Relaxed point defects in Ni5B2 (C2/c)

Each is one defect in a periodic cell, named by the atoms that it adds and removes. Nearby atoms may have rearranged, and its site needn't be the most stable one. Unless it was free, the lattice is the bulk crystal's, which may come from another functional.

One interstitial Cl atom (B24ClNi60), relaxed in r2SCAN with the lattice free:
85
Lattice="4.9527 6.7899 5.0685 -4.9242 6.7918 -5.0987 -1.3703 -0.0253 10.1737" pbc="T T T"
B -4.098 7.621 -2.114
Ni -2.198 4.074 -1.614
Ni -2.335 8.601 -1.39
Ni -3.018 6.304 -0.958
B -1.191 5.314 -0.372
B -1.161 10.006 -0.387
Ni -0.997 11.825 0.347
Ni -1.085 2.741 0.353
B -4.395 5.823 0.401
Ni -1.049 7.177 0.362
Ni -2.545 9.385 0.944
Ni -2.546 4.831 0.965
Ni -0.15 0.347 1.245
Ni -0.133 9.376 1.235
Ni -0.105 4.829 1.259
Ni -3.322 7.102 1.568
Ni 0.785 2.64 2.106
B -1.496 3.537 2.124
Ni 0.809 7.274 2.118
B -1.497 8.067 2.094
Ni 0.827 11.782 2.122
Ni -1.363 10.816 2.841
Ni -1.412 1.704 2.884
B 0.87 5.476 2.922
Ni -1.353 6.236 2.885
B -4.689 7.677 2.917
B 0.917 9.953 2.895
Ni 2.748 6.459 3.438
Ni -2.875 8.677 3.424
Ni -2.874 4.109 3.45
Ni -0.454 8.68 3.735
Ni -0.439 4.103 3.779
Ni -0.47 13.148 3.778
Ni -3.686 6.378 4.097
Ni 1.939 8.667 4.101
Ni 1.962 4.234 4.2
B -1.852 5.347 4.615
B 3.792 7.716 4.633
B -1.813 9.998 4.572
Ni 0.384 1.706 4.73
Ni 0.517 6.254 4.682
Ni 0.472 10.804 4.654
Ni -1.649 7.182 5.232
Ni -1.762 2.746 5.425
B 0.567 8.1 5.428
Ni -1.707 11.807 5.426
B 0.56 3.544 5.483
B -5.076 5.809 5.454
Ni -3.266 9.413 5.866
Ni -3.219 4.832 5.977
Ni 2.418 7.122 5.977
Ni -0.767 9.466 6.236
Ni -0.792 4.85 6.282
Ni -0.812 0.346 6.356
Ni 1.598 4.863 6.671
Ni -4.11 7.055 6.69
Ni 1.6 9.361 6.655
Ni 0.093 2.715 7.231
B -2.183 3.58 7.19
B 3.421 5.857 7.187
Ni 0.195 7.211 7.208
Cl -2.146 7.903 7.17
Ni 0.156 11.805 7.234
B -3.755 10.139 7.638
Ni -2.103 1.733 7.964
B 0.194 5.386 8.009
Ni -2.089 5.987 8.035
B 0.218 9.964 7.996
Ni -2.003 10.913 8.023
Ni 2.062 6.406 8.553
Ni -1.137 4.044 8.9
Ni -1.136 13.195 8.854
Ni -1.174 8.684 8.977
Ni 1.278 4.169 9.172
Ni 1.258 8.661 9.159
Ni -0.281 1.727 9.739
B 3.121 7.699 9.725
Ni -0.219 6.242 9.771
Ni -0.202 10.772 9.775
B -0.098 3.561 10.523
B -0.094 8.086 10.539
Ni 1.738 7.172 11.053
Ni 0.929 4.945 11.704
Ni 0.914 9.384 11.714
B 2.754 5.918 12.262
